Relaxed structures: Au3La on amorphous SiO2

The learned potential PET-MAD made the oxide and the electrode by melting and quenching. DFT then relaxed the atoms toward forces of 0.1 eV/Å.

A periodic stack of oxide and electrode (Au41La14O68Si34), relaxed in r2SCAN:
157
Lattice="10.5 0 0 0 10.5 0 0 0 26.2013" pbc="T T T"
O 4.945 0.279 -0.001
O 3.736 2.594 0.019
O 8.124 4.07 0.14
O 1.57 6.437 0.16
Si 2.006 8.016 0.231
O 3.603 8.394 0.32
O 8.512 9.935 0.587
Si 2.455 3.253 0.729
O 6.238 8.568 0.729
Si 4.806 9.384 0.823
O 6.24 2.326 1.028
Si 7.56 3.195 1.395
O 1.299 8.896 1.406
Si 7.616 8.968 1.529
O 1.652 2.152 1.596
O 2.956 4.43 1.716
O 8.67 2.124 1.977
O 8.62 7.829 2.148
O 4.558 9.833 2.368
O 7.072 4.278 2.505
Si 1.064 9.564 2.872
O 7.051 9.629 2.905
O 10.055 10.28 2.893
Si 9.351 1.268 3.185
Si 1.647 1.893 3.204
O 2.028 0.308 3.318
Si 3.076 4.48 3.326
Si 5.576 9.646 3.625
O 4.637 4.711 3.666
Si 8.66 7.483 3.747
O 0.13 2.1 3.768
Si 6.101 4.025 3.788
O 2.133 5.692 3.849
O 2.597 3.014 3.886
O 1.373 8.335 3.901
O 6.041 2.443 3.988
O 7.164 6.946 4.105
O 9.707 6.421 4.327
O 8.303 1.107 4.426
O 4.971 8.373 4.399
Si 1.782 6.995 4.739
O 5.784 0.169 4.832
O 9.016 8.562 5.026
Si 6.747 1.463 5.099
O 6.768 4.588 5.142
Si 6.971 6.133 5.491
O 3.129 7.189 5.667
Si 4.606 7.868 5.884
O 0.787 6.887 6.037
Si 9.626 7.25 6.046
O 5.694 6.718 6.28
La 9.664 0.17 6.509
O 8.278 6.246 6.465
Au 2.187 0.519 6.635
O 4.387 8.819 7.144
Au 7.037 1.843 7.371
Au 4.334 2.129 7.429
La 2.228 7.428 8.098
Au 9.581 8.222 8.338
Au 9.558 2.587 8.456
Au 3.783 4.772 8.918
Au 0.608 5.087 8.865
La 1.897 2.342 9.084
La 7.858 5.773 9.076
Au 1.088 10.004 9.089
La 5.107 9.994 9.074
Au 8.219 0.131 9.236
Au 4.963 7.065 9.944
Au 7.324 2.696 10.065
Au 4.663 2.276 10.492
Au 7.557 8.399 10.639
Au 10.16 6.896 10.903
Au 9.681 4.038 11.026
Au 5.716 4.696 11.239
Au 2.455 8.139 11.23
Au 2.78 0.35 11.273
La 2.366 5.228 11.734
La 10.244 9.962 11.843
Au 6.348 0.374 12.121
Au 1.112 2.469 12.355
Au 8.537 2.03 12.794
La 5.157 8.14 12.863
La 8.135 5.126 13.279
Au 8.276 8.141 13.331
La 3.969 1.968 13.619
Au 0.417 6.892 13.611
Au 4.991 5.139 13.81
Au 2.661 9.643 13.936
Au 0.043 1.533 14.755
Au 6.622 2.945 14.78
Au 0.124 4.336 14.814
Au 0.039 9.309 14.856
Au 2.582 5.569 14.97
La 7.472 10.447 15.096
Au 6.708 6.975 15.398
Au 4.703 9.151 16.007
Au 2.425 2.921 16.236
Au 8.166 4.652 16.55
Au 4.901 1.615 16.745
La 9.868 7.093 16.71
La 4.951 4.898 16.854
La 2.07 10.494 16.913
Au 2.628 7.492 17.085
Au 7.645 2.005 17.334
Au 10.313 2.768 17.368
Au 9.506 10.372 17.419
Au 7.147 8.709 17.544
Au 1.381 5.079 17.718
O 3.052 10.365 19.835
O 4.462 5.142 19.975
O 3.069 2.67 20.057
O 4.684 7.942 20.142
O 7.643 0.939 20.234
O 9.706 9.619 20.543
O 5.585 2.838 20.554
Si 4.234 9.457 20.595
O 5.359 0.125 20.666
Si 2.674 1.243 20.723
Si 4.191 3.67 20.715
O 1.082 1.112 20.934
Si 4.656 6.501 20.939
Si 6.277 1.439 20.961
Si 8.359 10.332 21.179
Si 0.124 0.003 21.599
O 5.983 6.162 21.869
O 7.287 9.343 21.908
O 3.383 6.506 21.952
O 3.675 9.203 22.109
O 3.459 1.228 22.165
O 3.693 3.992 22.234
O 9.293 0.661 22.289
O 6.789 1.669 22.491
O 0.898 9.599 22.677
Si 3.378 5.349 23.1
Si 3.817 10.455 23.138
Si 6.622 9.267 23.406
Si 6.045 6.298 23.527
O 5.371 10.325 23.627
O 5.913 7.88 23.748
O 8.155 3.543 23.768
Si 7.215 2.233 23.938
O 1.986 5.414 23.903
O 4.679 5.583 24.071
O 2.671 0.043 24.299
Si 1.188 9.829 24.251
O 7.363 5.834 24.358
O 7.924 9.37 24.357
O 5.79 2.441 24.697
Si 8.442 4.707 24.871
O 9.968 5.316 24.9
O 10.383 0.007 24.954
O 8.084 1.321 24.961
O 1.417 8.435 24.988
Si 1.075 5.314 25.258
Si 8.778 10.406 25.255
O 1.415 3.857 25.866
Si 5.177 1.888 26.096

A periodic stack of oxide and electrode (Au41La14O68Si34), relaxed in r2SCAN:
157
Lattice="10.5 0 0 0 10.5 0 0 0 27.2429" pbc="T T T"
O 2.057 5.981 0.037
O 4.268 0.074 0.103
O 3.364 3.661 0.506
O 5.927 8.6 0.852
Si 7.341 7.84 0.976
O 0.233 7.672 1.186
O 8.487 8.916 1.324
Si 4.918 9.767 1.321
Si 1.194 6.381 1.364
O 0.332 5.023 1.643
O 2.258 1.463 1.766
Si 3.128 2.856 1.915
O 3.668 8.978 1.99
O 0.117 10.255 1.968
O 7.235 6.692 2.149
Si 9.922 8.793 2.052
O 5.72 0.337 2.225
Si 0.913 1.024 2.597
O 2.168 6.845 2.593
O 0.057 2.433 2.689
O 4.499 2.546 2.674
Si 0.652 3.957 2.836
O 2.265 3.816 2.882
O 4.716 6.677 2.908
Si 3.464 7.717 2.983
Si 5.349 1.378 3.41
Si 6.216 7.038 3.358
O 9.657 8.268 3.578
O 6.398 8.674 3.671
O 1.33 0.468 4.07
O 6.602 2.121 4.09
O 0.208 4.739 4.137
O 4.478 0.5 4.483
O 3.432 8.404 4.452
O 8.174 4.304 4.767
O 6.481 6.714 4.961
Si 9.585 8.102 5.196
Si 7.445 2.889 5.267
Si 9.609 4.884 5.292
Si 6.602 8.35 5.271
Si 4.008 9.679 5.297
O 8.7 1.87 5.585
O 9.621 6.519 5.61
Si 1.184 10.465 5.601
O 0.231 9.126 5.75
O 8.112 8.671 5.82
O 5.391 9.108 6.069
O 2.693 10.114 6.174
O 10.146 3.854 6.441
O 0.614 1.203 6.48
O 6.56 3.227 6.549
Si 9.812 2.237 6.753
La 6.494 4.094 8.615
La 7.858 9.492 8.755
Au 9.084 1.893 8.902
Au 3.988 1.945 9.228
Au 9.653 4.709 9.167
Au 0.036 8.131 9.202
Au 5.192 7.092 9.327
La 1.295 0.371 9.471
Au 1.612 3.334 9.466
Au 7.916 6.673 9.803
Au 4.982 9.871 9.912
Au 2.76 8.278 10.227
Au 6.774 1.486 10.375
Au 3.996 4.722 10.52
Au 1.35 5.924 10.475
Au 9.28 0.435 11.307
La 9.53 3.446 11.77
Au 6.507 4.013 11.777
Au 7.762 8.77 11.803
La 4.201 1.546 12.196
Au 1.984 3.606 12.417
La 5.352 6.943 12.424
La 0.25 8.203 12.393
Au 8.357 6.187 12.617
Au 1.132 0.922 12.736
Au 3.177 9.144 12.907
Au 2.49 6.256 13.219
Au 7.415 1.815 13.421
Au 5.943 9.864 13.582
Au 4.552 4.201 13.715
Au 10.496 5.194 14.14
Au 9.804 2.544 14.966
La 7.393 4.584 14.983
Au 0.973 9.663 14.979
Au 5.169 1.85 15.234
Au 6.767 7.684 15.31
La 8.501 10.344 15.482
La 2.289 3.595 15.593
Au 9.511 7.372 15.648
Au 4.517 6.104 15.733
Au 1.806 7.078 15.762
La 4.056 9.246 15.949
Au 0.861 1.071 17.026
Au 6.357 0.685 17.59
Au 3.578 1.457 17.567
Au 6.42 3.406 17.565
Au 1.165 5.282 17.914
La 9.463 3.207 18.019
Au 3.756 4.406 18.187
La 0.556 8.658 18.181
Au 8.024 9.007 18.209
Au 9.148 6.297 18.34
La 6.216 6.285 18.437
Au 3.194 7.265 18.384
Au 5.193 9.07 18.777
O 0.593 2.934 19.99
O 3.027 1.937 20.735
O 6.626 5.499 20.888
O 5.542 0.778 20.96
Si 1.449 1.917 21.007
O 0.883 0.394 21.065
O 0.584 8.175 21.131
O 9.135 4.051 21.227
Si 0.263 3.989 21.27
Si 4.471 1.956 21.433
O 5.139 3.412 21.462
O 0.811 5.488 21.589
Si 8.098 5.231 21.663
O 8.944 6.586 21.842
Si 0.048 6.864 21.989
Si 0.774 9.578 22.01
Si 5.811 4.692 22.143
O 1.044 2.929 22.26
Si 5.463 0.116 22.469
O 4.749 9.166 22.596
O 4.377 1.295 22.946
O 7.254 4.572 22.932
O 2.111 9.446 22.902
O 9.903 9.624 22.894
O 4.716 5.41 23.049
O 6.832 0.189 23.324
O 0.231 7.305 23.569
Si 3.476 8.93 23.601
O 3.368 7.374 24.018
Si 9.764 8.523 24.114
O 8.323 7.821 24.317
O 0.5 1.436 24.438
Si 4.421 6.214 24.433
O 5.821 6.902 24.893
O 3.788 9.761 24.935
Si 6.936 0.311 24.952
O 8.408 0.893 25.348
Si 7.091 7.775 25.376
O 10.175 9.448 25.399
Si 10.009 0.591 25.48
O 5.644 1.163 25.454
O 3.781 5.194 25.527
O 6.716 9.336 25.58
O 2.934 1.584 25.697
Si 1.397 2.074 25.698
Si 4.163 0.55 25.83
O 1.534 3.69 25.893
Si 2.688 4.63 26.612
O 0.327 1.3 26.745
O 7.614 7.157 26.778

A periodic stack of oxide and electrode (Au41La14O68Si34), relaxed in r2SCAN:
157
Lattice="10.5 0 0 0 10.5 0 0 0 27.4054" pbc="T T T"
Si 0.907 9.391 0.083
O 0.13 1.974 0.273
O 0.312 7.921 0.266
O 0.922 5.351 0.594
Si 10.237 6.456 0.57
O 3.271 4.249 1.041
Si 3.374 2.615 1.107
O 5.769 8.105 1.287
O 0.901 10.253 1.454
O 4.804 2.075 1.62
Si 0.676 1.354 1.692
O 9.411 6.59 1.931
O 2.116 2.052 1.98
O 6.425 10.451 2.405
Si 6.217 8.834 2.678
Si 5.553 1.283 2.815
O 10.061 1.548 2.847
O 7.618 8.114 3.209
Si 8.8 6.982 3.363
O 6.465 2.39 3.58
O 4.945 8.713 3.689
O 4.388 0.776 3.804
O 8.193 5.588 3.94
Si 9.787 1.831 4.435
O 10.083 7.307 4.359
O 9.83 3.465 4.55
O 3.691 3.906 4.65
Si 4.261 9.869 4.655
O 2.614 9.803 4.867
O 8.292 1.464 5.053
Si 6.939 2.431 5.138
Si 8.804 4.602 5.064
O 0.497 1.041 5.158
O 1.421 5.316 5.157
Si 0.334 6.478 5.577
O 7.509 3.867 5.709
Si 2.919 4.954 5.698
Si 1.818 0.358 5.843
Si 3.967 2.787 5.843
O 5.524 2.334 5.99
O 5.139 9.996 5.969
O 2.942 1.561 6.073
O 3.558 6.356 6.114
O 9.557 5.567 6.172
O 1.11 7.466 6.595
O 3.222 3.844 6.945
Si 2.895 7.628 7.017
O 1.457 10.433 7.342
La 5.071 9.577 8.134
Au 9.359 2.355 8.26
La 7.967 5.143 8.531
La 1.879 2.143 8.643
Au 8.117 0.03 8.792
La 0.264 8.746 8.841
Au 3.047 7.338 9.346
Au 7.356 7.939 9.264
Au 6.568 2.556 9.402
Au 0.177 4.471 9.832
Au 5.372 5.981 10.037
Au 3.653 0.528 10.549
Au 2.931 4.763 10.484
Au 9.549 6.802 10.815
Au 0.942 10.453 11.085
Au 6.318 0.5 11.311
La 9.099 2.005 11.258
Au 7.596 4.786 11.487
Au 8.62 9.262 11.562
Au 1.64 2.618 11.73
Au 1.905 7.932 11.873
La 5.314 8.257 12.062
La 4.984 3.257 12.241
La 0.652 5.247 12.875
Au 3.661 5.964 13.174
Au 2.618 0.651 13.406
Au 7.947 0.734 13.783
Au 6.475 5.871 13.824
Au 8.425 3.718 13.964
La 10.433 9.181 14.031
Au 5.254 0.213 14.164
Au 0.223 1.878 14.427
Au 3.141 8.619 14.383
Au 2.742 3.656 14.545
Au 7.325 8.575 14.459
Au 9.099 6.55 15.107
Au 5.65 2.85 15.175
Au 1.52 6.666 15.608
Au 0.014 4.246 15.997
La 4.591 5.939 16.228
La 2.985 1.131 16.447
Au 5.214 8.911 16.385
La 8.277 1.881 16.559
Au 7.6 4.752 16.678
Au 0.141 10.339 16.822
Au 2.353 4.005 17.448
Au 2.493 8.822 17.424
Au 7.999 9.482 17.444
Au 5.59 0.719 17.939
Au 5.109 3.344 17.891
La 10.18 7.257 17.942
Au 7.205 6.974 18.181
Au 2.471 6.446 18.787
Au 5.027 5.712 19.341
La 5.006 8.664 19.376
O 7.428 1.109 20.221
O 9.721 2.4 20.42
O 10.006 10.224 20.736
Si 8.992 1 20.826
O 10.445 7.55 20.892
O 0.415 4.797 21.068
Si 10.12 3.458 21.578
Si 10.267 8.963 21.744
O 5.853 10.122 21.684
Si 6.803 0.989 21.757
Si 0.507 6.262 21.777
O 8.348 0.973 22.349
O 1.989 6.647 22.336
O 8.833 4.014 22.44
O 3.858 8.561 22.541
O 0.465 2.553 22.641
O 1.158 9.082 22.626
O 8.943 8.837 22.659
O 5.983 1.978 22.754
Si 5.176 9.393 23.015
O 9.992 6.249 23.057
Si 2.372 8.053 23.065
O 6.407 8.475 23.561
Si 9.236 4.968 23.706
Si 7.976 8.85 23.94
O 4.69 0.091 23.99
Si 5.28 1.616 24.191
Si 0.353 2.68 24.255
O 4.21 2.756 24.547
O 10.39 4.205 24.565
O 7.976 5.373 24.631
O 7.894 10.295 24.633
O 2.488 7.848 24.669
O 1.754 2.195 24.841
O 9.783 1.775 25.037
O 8.571 7.848 25.04
O 6.218 1.515 25.505
Si 2.985 2.873 25.599
Si 8.1 6.508 25.799
Si 7.233 0.36 25.999
O 2.555 4.389 25.964
O 4.665 8.251 26.131
Si 3.095 7.963 26.178
O 0.015 10.181 26.397
Si 9.843 1.151 26.522
O 6.76 6.859 26.614
O 9.236 6.001 26.803
O 6.671 9.601 26.811
O 2.408 9.215 26.926
O 8.304 1.039 26.985
O 3.275 2.08 26.974
O 2.959 6.639 27.09
Si 5.959 8.191 27.091
Si 2.418 5.158 27.395

A periodic stack of oxide and electrode (Au41La14O68Si34), relaxed in r2SCAN:
157
Lattice="10.5 0 0 0 10.5 0 0 0 26.4609" pbc="T T T"
Si 1.325 2.527 0.127
Si 7.293 4.144 0.244
O 5.944 5.029 0.24
Si 4.48 5.544 0.702
O 8.588 4.967 0.759
O 10.471 3.048 0.873
O 8.207 9.669 0.99
O 2.494 2.315 1.195
O 7.165 2.887 1.274
O 0.565 5.554 1.374
O 4.545 6.99 1.446
Si 3.462 8.201 1.431
Si 9.912 4.43 1.515
O 3.872 4.479 1.746
O 9.934 7.966 1.735
O 2.017 7.63 1.817
O 4.894 2.078 2.185
Si 3.54 2.971 2.226
Si 0.619 6.965 2.163
Si 9.115 9.244 2.263
O 3.778 9.305 2.546
Si 6.401 2.449 2.633
O 10.166 10.323 2.87
O 9.594 4.356 3.111
O 7.232 1.266 3.424
O 8.104 8.906 3.483
O 2.907 3.017 3.702
O 6.258 3.657 3.731
O 0.345 6.642 3.736
O 7.264 6.384 3.828
O 0.479 2.034 4.054
Si 4.254 9.371 4.074
Si 7.072 7.954 4.224
O 5.595 8.48 4.167
O 4.559 0.44 4.338
Si 0.062 0.5 4.303
Si 10.299 5.219 4.308
Si 1.656 2.953 4.733
O 1.05 4.444 4.907
Si 7.72 1.127 4.994
O 1.289 10.307 5.065
O 9.156 0.41 5.189
O 3.276 8.839 5.249
Si 6.401 3.487 5.346
Si 7.681 5.988 5.376
O 9.193 5.476 5.476
O 7.769 2.635 5.59
Si 4.978 0.953 5.819
O 7.536 7.606 5.835
O 6.563 0.339 5.898
O 5.165 2.575 5.897
O 6.607 4.956 6.001
O 2.058 2.439 6.176
Si 2.403 9.857 6.249
O 3.75 0.399 6.732
La 8.254 9.05 7.94
Au 0.999 9.66 8.174
La 2.095 2.184 8.333
Au 6.75 1.135 8.948
Au 5.133 6.471 8.962
Au 9.608 1.167 9.147
Au 5.032 3.741 9.247
Au 2.565 5.238 9.203
Au 0.145 7.155 9.246
Au 10.442 4.253 9.256
Au 5.317 9.202 9.322
Au 7.781 3.654 9.358
Au 7.893 6.582 9.62
Au 2.729 7.989 10.005
Au 4.212 1.275 10.175
Au 7.739 9.62 10.98
La 0.393 9.877 11.457
Au 3.659 3.97 11.694
Au 9.897 2.494 11.813
La 6.703 1.95 11.913
La 5.134 6.818 11.894
Au 7.922 4.801 11.986
La 0.747 5.347 12.044
Au 4.14 9.777 11.952
Au 8.936 7.412 12.149
Au 2.196 1.593 12.243
Au 2.325 7.849 12.985
Au 8.682 0.366 13.649
Au 6.514 9.063 13.585
Au 5.846 4.37 13.792
Au 3.189 5.438 14.136
Au 10.376 8.565 14.291
Au 3.562 2.705 14.464
La 0.337 2.207 14.835
La 8.052 6.247 14.852
La 3.926 10.314 14.893
Au 6.295 1.759 14.99
Au 0.3 5.119 15.113
Au 5.103 7.192 15.287
Au 8 3.462 16.42
La 2.096 7.184 16.351
Au 0.851 9.947 16.497
La 7.918 10.187 16.546
La 4.942 4.085 16.881
Au 2.508 1.606 17.136
Au 9.659 7.701 17.186
Au 1.726 4.192 17.348
Au 5.201 9.151 17.37
Au 10.037 1.807 17.698
Au 6.853 6.766 17.675
La 9.404 4.978 18.552
Au 4.718 0.895 18.701
Au 4.006 7.204 18.787
Au 1.389 6.603 19.186
La 2.005 9.796 19.341
O 5.156 4.034 19.387
Si 4.299 2.662 20.181
O 7.765 3.574 20.26
O 2.72 3.063 20.533
Si 6.227 4.131 20.656
O 10.365 3.402 20.776
O 1.015 1.033 20.944
O 0.182 9.227 21.03
O 8.983 1.193 21.078
Si 1.315 2.622 21.213
Si 8.872 2.783 21.212
O 6.464 5.609 21.278
O 8.652 7.15 21.318
O 5.333 3.045 21.493
Si 10.108 0.206 21.808
Si 9.664 8.27 21.965
Si 7.404 6.553 22.218
O 8.953 9.611 22.515
O 8.385 3.147 22.702
O 1.443 2.954 22.784
O 6.658 7.851 22.83
O 0.195 0.763 23.246
O 10.43 7.479 23.157
O 7.957 5.643 23.432
O 2.075 5.275 23.614
Si 8.525 4.203 23.919
Si 1.176 3.988 23.974
O 4.754 9.542 23.953
O 3.017 7.599 24.128
Si 6.155 8.665 24.131
O 10.107 4.324 24.199
Si 0.115 7.892 24.724
Si 0.289 0.287 24.776
Si 2.41 6.278 24.823
O 0.911 9.298 24.801
O 7.143 9.609 24.945
Si 4.04 8.484 24.989
O 7.663 3.689 25.184
O 5.445 7.623 25.188
O 9.326 0.311 25.441
O 1.739 3.568 25.426
O 0.987 6.755 25.463
O 9.191 8.126 25.459
O 1.187 1.155 25.769
O 3.447 5.714 25.918
Si 8.454 9.532 25.852
O 3.447 8.911 26.427

A periodic stack of oxide and electrode (Au41La14O68Si34), relaxed in r2SCAN:
157
Lattice="10.5 0 0 0 10.5 0 0 0 27.3362" pbc="T T T"
O 1.968 2.053 0.313
Si 1.295 6.322 0.257
Si 0.991 3.361 0.498
O 8.072 9.838 0.712
O 5.249 8.314 0.787
O 1.466 4.841 0.908
O 1.501 9.988 0.882
Si 6.028 5.329 1.401
O 0.933 7.448 1.37
O 10.353 2.994 1.608
O 7.254 6.451 1.561
O 4.602 6.019 1.739
Si 1.632 8.791 1.985
Si 4.594 7.631 2.099
O 3.147 8.322 2.322
Si 8.01 10.152 2.277
O 6.551 0.4 2.383
O 9.416 0.417 2.604
O 6.644 4.442 2.656
O 9.304 5.151 2.685
Si 7.793 5.622 2.884
Si 10.084 3.788 2.997
O 7.912 8.905 3.311
O 0.917 9.395 3.323
O 5.491 7.829 3.42
Si 0.165 0.305 3.658
O 1.3 1.519 3.672
O 0.999 4.119 3.702
Si 5.892 0.773 3.799
O 4.698 1.852 3.782
O 9.243 2.921 4.082
O 7.625 6.479 4.226
Si 6.924 7.95 4.194
O 7.185 1.334 4.608
Si 1.583 2.894 4.582
O 5.317 10.119 4.787
O 3.062 3.382 4.983
O 9.939 0.517 5.123
Si 4.182 2.234 5.306
Si 9.588 2.095 5.449
O 6.789 8.38 5.75
O 0.584 2.667 5.909
O 3.352 1.149 6.119
O 5.576 2.643 6.123
Si 6.918 1.714 6.157
Si 5.706 9.53 6.305
O 8.403 2.292 6.548
O 6.647 0.324 6.995
Au 3.966 8.78 7.694
La 1.917 1.202 7.844
Au 1.217 8.638 8.239
Au 4.501 4.102 8.489
Au 2.853 6.479 8.932
Au 8.947 8.183 8.988
Au 1.775 3.972 9.121
La 5.973 6.938 9.129
Au 7.208 4.097 9.161
Au 9.781 2.682 9.598
La 7.438 0.463 9.678
Au 4.296 0.842 9.812
Au 10.362 10.473 9.949
La 9.637 5.639 10.584
La 2.447 8.943 10.924
Au 1.855 1.739 10.975
Au 5.504 9.211 11.071
La 4.594 3.437 11.338
Au 2.023 5.197 11.615
Au 7.774 2.995 11.658
Au 4.325 6.693 11.749
Au 8.45 8.494 11.828
Au 6.9 5.681 12.233
Au 10.483 3.271 12.509
Au 9.014 0.629 12.673
Au 0.576 7.404 12.726
Au 6.194 1.003 12.842
Au 3.752 10.451 13.237
Au 1.268 0.923 13.66
Au 9.226 5.744 13.92
La 6.02 8.339 13.931
Au 4.798 5.421 14.245
Au 4.143 2.577 14.314
Au 2.908 7.778 14.297
La 1.656 4.716 14.595
La 7.1 3.481 14.738
La 9.851 9.081 14.835
Au 9.735 1.982 15.159
Au 7.335 0.361 15.396
Au 7.572 6.588 15.97
La 2.992 10.481 16.212
Au 9.522 4.389 16.566
Au 1.49 7.653 16.741
Au 3.469 3.237 16.937
Au 5.48 9.175 17.005
La 4.477 6.359 17.071
Au 5.761 1.956 17.188
Au 0.984 2.163 17.425
Au 8.182 9.108 17.519
Au 1.576 5.044 17.626
Au 0.333 9.992 17.765
Au 7.01 4.522 17.948
La 8.56 1.671 18.012
La 9.543 6.7 18.581
Au 6.631 7.218 19.033
O 9.49 4.461 20.134
O 1.226 5.9 20.532
O 1.463 3.114 20.589
Si 0.541 4.413 20.806
O 2.61 0.659 21.505
O 2.596 8.288 21.547
Si 8.861 4.806 21.683
O 8.847 6.434 21.702
Si 1.709 2.01 21.789
Si 2.015 6.75 21.76
O 0.198 1.293 21.922
O 9.717 8.848 21.852
O 7.525 4.112 22.218
O 3.112 5.629 22.195
O 10.321 4.346 22.317
Si 2.5 9.745 22.356
Si 10.179 10.317 22.487
Si 9.761 7.413 22.654
O 0.802 6.934 22.798
O 2.451 3.031 22.911
O 4.953 3.849 23.04
O 8.778 0.145 23.201
Si 3.411 4.368 23.213
O 1.069 9.81 23.168
Si 6.511 3.564 23.407
O 6.844 1.974 23.613
O 3.552 9.905 23.571
O 9.208 7.184 24.145
Si 8.124 1.184 24.234
O 9.292 2.266 24.568
O 3.207 5.14 24.66
O 6.853 4.333 24.769
O 2.637 7.893 24.827
Si 3.072 9.471 25.07
Si 3.353 6.559 25.472
O 7.841 0.366 25.6
O 1.998 0.007 25.738
O 4.911 6.942 25.734
Si 9.376 7.004 25.755
O 4.351 9.51 26.038
Si 9.627 2.486 26.135
O 6.818 8.585 26.051
O 8.266 5.918 26.234
O 9.324 8.555 26.243
Si 7.421 4.537 26.266
O 0.265 6.424 26.345
O 0.319 3.544 26.357
Si 5.326 8.313 26.521
Si 8.047 9.516 26.497
O 10.258 1.071 26.743
O 8.283 3.219 26.726
O 2.759 6.53 26.964
Si 1.323 0.633 27.092
O 6.154 4.641 27.285

A periodic stack of oxide and electrode (Au41La14O68Si34), relaxed in r2SCAN:
157
Lattice="10.5 0 0 0 10.5 0 0 0 25.0762" pbc="T T T"
O 5.737 3.587 0.187
O 8.728 2.749 0.457
Si 6.252 5.049 0.582
Si 3.518 6.1 0.642
O 4.943 9.851 0.818
O 7.515 10.11 0.845
Si 0.003 7.273 0.896
O 2.722 4.718 0.976
O 0.393 5.696 1.016
O 8.881 7.339 0.988
Si 3.65 0.343 1.063
O 5.027 5.906 1.14
O 0.634 2.983 1.321
O 2.981 7.39 1.413
O 2.354 9.968 1.448
Si 1.26 4.468 1.628
O 7.482 5.078 1.627
Si 9.636 2.455 1.754
Si 8.14 6.46 2.123
O 0.675 8.128 2.126
O 9.428 0.87 2.18
O 3.875 1.443 2.232
Si 2.239 8.567 2.203
Si 7.919 0.199 2.313
O 7.01 1.491 2.658
O 6.923 7.287 2.771
O 9.171 3.398 2.987
O 9.326 6.235 3.182
O 1.33 4.495 3.253
O 5.343 3.335 3.479
O 7.626 9.637 3.54
O 3.018 8.859 3.622
Si 4.169 2.156 3.663
Si 6.483 2.238 3.991
O 3.149 6.37 4.026
Si 7.023 8.202 4.09
O 2.781 2.576 4.369
Si 3.839 7.79 4.538
O 5.254 1.28 4.606
Si 9.151 3.459 4.608
Si 1.562 3.621 4.612
O 5.436 8.148 4.642
Si 9.393 6.438 4.779
O 7.746 2.641 4.949
O 0.146 2.899 5.024
O 0.457 6.834 5.142
O 8.178 7.528 5.076
O 9.023 4.932 5.295
Si 2.021 6.323 5.276
O 1.966 4.762 5.712
O 2.978 7.555 5.997
Au 1.22 9.887 7.384
Au 4.797 3.295 7.732
Au 3.43 0.846 7.785
Au 5.681 5.867 7.824
Au 6.854 8.249 8.035
Au 9.15 9.783 8.122
La 6.375 0.726 8.287
Au 7.453 3.706 8.406
La 3.653 8.161 8.436
Au 10.167 3.732 8.736
Au 1.843 5.703 8.787
Au 8.822 6.278 8.841
Au 2.329 3.093 8.954
Au 0.513 8.013 9.502
Au 8.921 1.424 9.915
La 1.247 0.5 10.204
La 4.808 4.661 10.484
Au 4.243 10.27 10.536
La 8.117 8.794 10.873
Au 7.648 3.495 11.234
Au 2.661 7.028 11.244
Au 5.34 7.649 11.334
Au 6.606 0.937 11.426
La 0.038 5.413 11.511
Au 2.279 3.156 11.795
Au 7.624 6.076 12.107
Au 10.03 2.507 12.443
Au 0.452 8.39 12.441
Au 4.237 1.46 12.819
Au 1.411 0.419 13.255
Au 3.747 5.179 13.256
Au 9.091 10.444 13.437
Au 6.535 9.503 13.596
La 3.541 8.757 13.803
La 6.611 3.663 14.063
Au 9.923 4.524 14.549
Au 1.379 6.525 14.489
Au 5.922 6.596 14.482
La 8.841 7.549 14.609
La 2.512 2.888 14.987
Au 10.045 1.803 15.238
Au 5.14 0.862 15.386
Au 1.758 0.07 16.102
Au 3.476 5.435 16.116
Au 5.721 8.78 16.345
Au 8.16 4.189 16.738
Au 5.294 3.26 16.785
Au 2.916 8.086 16.809
Au 0.176 8.375 16.888
La 7.763 0.9 17.096
La 0.604 5.401 17.435
La 5.966 6.08 17.588
Au 0.542 2.32 17.718
Au 8.254 8.466 17.902
La 4.09 0.153 18.303
O 6.237 0.986 18.951
O 8.535 1.65 19.484
O 2.48 0.719 19.729
Si 6.911 8.473 19.833
Si 10.115 1.982 19.871
O 6.197 6.943 19.919
Si 7.075 1.596 20.181
O 1.13 5.514 20.169
O 4.196 2.573 20.265
O 6.657 3.104 20.589
O 5.631 9.374 20.604
Si 2.926 1.736 20.848
O 9.988 3.436 20.759
O 4.896 5.021 20.939
O 10.383 0.838 21.052
Si 5.197 3.452 21.166
Si 0.871 4.135 21.177
O 1.929 2.936 21.315
Si 5.911 6.211 21.347
O 7.765 8.652 21.27
O 7.074 0.753 21.586
Si 1.293 6.472 21.559
O 2.761 7.094 21.695
O 7.315 5.606 21.862
O 0.266 7.673 21.855
Si 6.673 9.708 21.893
O 3.521 0.907 22.112
O 5.223 7.231 22.391
O 1.013 5.131 22.478
Si 10.369 0.555 22.632
O 4.992 3.14 22.746
Si 3.72 7.509 22.937
O 9.498 9.734 23.053
O 1.311 0.09 23.167
Si 9.961 8.179 23.188
Si 2.895 0.091 23.341
O 7.441 2.844 23.3
Si 8.047 5.766 23.304
O 9.93 1.937 23.377
O 8.705 7.212 23.361
O 3.469 9.057 23.358
O 6.409 9.479 23.492
O 9.149 4.611 23.648
Si 5.98 2.696 23.942
Si 8.89 3.027 23.949
O 3.449 6.471 24.143
O 6.81 5.764 24.331
O 5.878 1.217 24.491
O 0.392 7.919 24.524
O 3.255 0.926 24.684
Si 6.222 10.229 24.939
